Relaxed structures: β-In0.25Ga1.75O3/β-Al1.25In0.25Ga0.5O3 on β-Al0.5Ga1.5O3(010)

Each layer is strained to the substrate's lattice, and an alloy is one ordered cell. In a superlattice, the layers' middles were held while the interfaces relaxed.

A superlattice of the two layers (Al17Ga32In7O84), relaxed in r2SCAN:
140
Lattice="5.761 0 0 -2.9107 11.788 0 0 0 21.4732" pbc="T T T"
Al 4.276 0.965 0.005
O 0.108 1.735 0.033
O 2.706 1.833 0.028
O 0.134 9.795 0.02
O 2.657 9.829 0.039
O 4.255 0.012 1.497
Al 1.286 1.728 1.518
O 1.442 3.702 1.482
O 4.336 3.891 1.479
Ga 0.046 4.92 1.492
Ga 2.887 7.141 1.488
O -1.232 7.918 1.546
Al 1.467 9.958 1.527
O 1.279 8.052 1.558
O -1.459 11.668 1.554
Al 4.284 0.956 3.001
O 0.124 1.719 3.009
O 2.693 1.822 3.011
In 2.945 3.993 2.997
O 0.094 5.991 2.99
O 2.845 6.107 3.004
Al -0.047 7.875 3.012
O 0.088 9.797 3.003
O 2.66 9.912 3.012
Al -1.498 10.681 3.013
O 4.244 0.018 4.503
Al 1.277 1.695 4.503
O 1.424 3.698 4.503
O 4.349 3.891 4.503
Ga 0.045 4.946 4.503
Ga 2.902 7.167 4.503
O -1.205 7.931 4.503
O 1.273 8.072 4.503
Al 1.474 9.973 4.503
O -1.462 11.618 4.503
Al 4.281 0.955 6.004
O 0.13 1.697 6.004
O 2.689 1.815 6.004
In 2.939 3.992 6.004
O 0.098 6.009 6.004
O 2.849 6.117 6.004
Al -0.052 7.89 6.004
O 0.088 9.798 6.004
O 2.66 9.91 6.004
Al -1.498 10.688 6.004
O 4.24 0.006 7.497
Al 1.287 1.704 7.489
O 1.435 3.708 7.513
O 4.347 3.91 7.508
Ga 0.053 4.948 7.511
Ga 2.903 7.155 7.517
O -1.205 7.923 7.506
O 1.272 8.063 7.501
Al 1.474 9.964 7.5
O -1.463 11.619 7.506
Al 4.272 0.949 8.989
O 0.095 1.736 8.952
O 2.706 1.835 8.96
In 2.959 4.001 9.026
O 0.087 5.998 9.027
O 2.846 6.115 9.027
Al -0.052 7.876 9.004
O 0.084 9.787 9.008
O 2.658 9.9 9
Al -1.501 10.671 8.996
Ga 1.249 1.748 10.509
O 1.46 3.777 10.545
Ga 0.033 4.952 10.542
Ga 2.887 7.146 10.546
O -1.229 7.917 10.486
O 1.277 8.054 10.472
Al 1.469 9.945 10.498
O -1.465 11.626 10.48
O 1.343 11.781 10.482
O 4.339 3.895 10.562
O 0.133 9.795 12.025
O 2.645 9.836 12.01
Ga 4.258 0.95 12.058
O 0.11 1.801 12.075
O 2.66 1.873 12.078
In 2.957 4.024 12.094
O 0.08 5.933 12.1
O 2.86 6.142 12.087
Ga -0.095 7.851 12.069
Ga -1.498 10.691 12.058
O 4.26 0.009 13.643
Ga 1.262 1.775 13.635
O 1.48 3.792 13.647
O 4.321 3.9 13.646
Ga 0.032 4.928 13.644
O -1.26 7.938 13.637
O 1.27 7.991 13.634
Ga 1.513 9.924 13.627
O -1.48 11.65 13.631
Ga 2.888 7.108 13.65
Ga 4.275 0.981 15.207
O 0.119 1.844 15.207
O 2.669 1.887 15.207
In 2.971 4.026 15.207
O 0.068 5.903 15.207
O 2.859 6.129 15.207
Ga -0.096 7.825 15.207
O 0.122 9.776 15.207
O 2.688 9.808 15.207
Ga -1.481 10.705 15.207
O 4.269 0.014 16.773
Ga 1.267 1.791 16.773
O 1.488 3.798 16.773
O 4.321 3.898 16.773
Ga 0.033 4.926 16.773
Ga 2.885 7.098 16.773
O -1.255 7.907 16.773
O 1.268 7.976 16.773
Ga 1.506 9.918 16.773
O -1.471 11.67 16.773
O 0.116 1.827 18.342
O 2.663 1.874 18.338
In 2.965 4.009 18.331
O 0.07 5.912 18.331
O 2.857 6.118 18.331
Ga -0.09 7.837 18.337
O 0.128 9.787 18.338
O 2.681 9.82 18.346
Ga -1.481 10.701 18.332
Ga 4.268 0.969 18.353
Ga 1.242 1.763 19.925
O 1.47 3.766 19.894
O 4.328 3.876 19.882
Ga 0.029 4.92 19.881
Ga 2.884 7.107 19.88
O -1.263 7.937 19.893
O 1.271 7.998 19.897
Ga 1.51 9.947 19.919
O -1.469 11.651 19.9
O 4.268 0.052 19.957
In 2.956 3.998 21.427
O 0.087 5.922 21.421
O 2.859 6.121 21.43
Ga -0.088 7.846 21.45
Ga -1.494 10.701 21.471
